Relaxed crystal structures

MgIrSn (Fddd), relaxed in r2SCAN:
{"group": "Fddd", "origin": 2, "cell": {"a": 5.375, "b": 9.917, "c": 17.517}, "sites": [["Sn", "16f", 0.125, 0.2774, 0.125], ["Mg", "16g", 0.125, 0.125, 0.5264], ["Ir", "16g", 0.125, 0.125, 0.9928]]}

MgIrSn (Fddd), relaxed in r2SCAN:
{"group": "Fddd", "origin": 2, "cell": {"a": 5.125, "b": 9.879, "c": 18.002}, "sites": [["Mg", "16f", 0.125, 0.2778, 0.125], ["Sn", "16g", 0.125, 0.125, 0.5406], ["Ir", "16g", 0.125, 0.125, 0.9947]]}

RhIn2 (Fddd), relaxed in r2SCAN:
{"group": "Fddd", "origin": 2, "cell": {"a": 5.315, "b": 9.924, "c": 18.007}, "sites": [["In", "16f", 0.125, 0.2792, 0.125], ["In", "16g", 0.125, 0.125, 0.5365], ["Rh", "16g", 0.125, 0.125, 0.9947]]}

RhCdIn (Fddd), relaxed in r2SCAN:
{"group": "Fddd", "origin": 2, "cell": {"a": 5.377, "b": 10.087, "c": 17.446}, "sites": [["In", "16f", 0.125, 0.2781, 0.125], ["Cd", "16g", 0.125, 0.125, 0.5308], ["Rh", "16g", 0.125, 0.125, 0.9958]]}

RhCdIn (Fddd), relaxed in r2SCAN:
{"group": "Fddd", "origin": 2, "cell": {"a": 5.243, "b": 10.013, "c": 18.305}, "sites": [["Cd", "16f", 0.125, 0.2778, 0.125], ["In", "16g", 0.125, 0.125, 0.5262], ["Rh", "16g", 0.125, 0.125, 0.9975]]}

NiIn2 (Fddd), relaxed in r2SCAN:
{"group": "Fddd", "origin": 2, "cell": {"a": 5.269, "b": 9.499, "c": 17.516}, "sites": [["In", "16f", 0.125, 0.2844, 0.125], ["In", "16g", 0.125, 0.125, 0.5386], ["Ni", "16g", 0.125, 0.125, 0.997]]}

RhCdSn (F-43m), relaxed in r2SCAN:
{"group": "F-43m", "cell": {"a": 6.292}, "sites": [["Cd", "4a", 0, 0, 0], ["Rh", "4c", 0.25, 0.25, 0.25], ["Sn", "4b", 0.5, 0.5, 0.5]]}

RhCdSn (P4/nmm), relaxed in r2SCAN:
{"group": "P4/nmm", "origin": 2, "cell": {"a": 4.354, "c": 6.333}, "sites": [["Rh", "2a", 0.75, 0.25, 0], ["Sn", "2c", 0.25, 0.25, 0.2536], ["Cd", "2c", 0.25, 0.25, 0.7065]]}

RhCdSn (Amm2), relaxed in r2SCAN:
{"group": "Amm2", "cell": {"a": 4.54, "b": 6.05, "c": 9.128}, "sites": [["Rh", "4d", 0, 0.2414, 0], ["Cd", "2a", 0, 0, 0.2546], ["Cd", "2b", 0.5, 0, 0.4958], ["Sn", "2a", 0, 0, 0.7412], ["Sn", "2b", 0.5, 0, -0.0128]]}
